Relaxed crystal structures

BaFe3As3 (P21/m), relaxed in r2SCAN:
{"group": "P2_1/m", "cell": {"a": 8.745, "b": 4.277, "c": 8.906, "beta": 118.91}, "sites": [["Ba", "2e", 0.1732, 0.25, 0.3276], ["Fe", "2e", 0.3872, 0.25, 0.0283], ["Fe", "2e", 0.4641, 0.25, 0.7927], ["Fe", "2e", 0.7089, 0.25, 0.1658], ["As", "2e", 0.155, 0.25, 0.7198], ["As", "2e", 0.5698, 0.25, 0.3493], ["As", "2e", 0.7756, 0.25, 0.9407]]}

CsFe4As2 (R-3m), relaxed in r2SCAN:
{"group": "R-3m", "cell": {"a": 4.101, "c": 28.344}, "sites": [["Cs", "3a", 0, 0, 0], ["Fe", "6c", 0, 0, 0.1463], ["Fe", "6c", 0, 0, 0.4582], ["As", "6c", 0, 0, 0.2349]]}
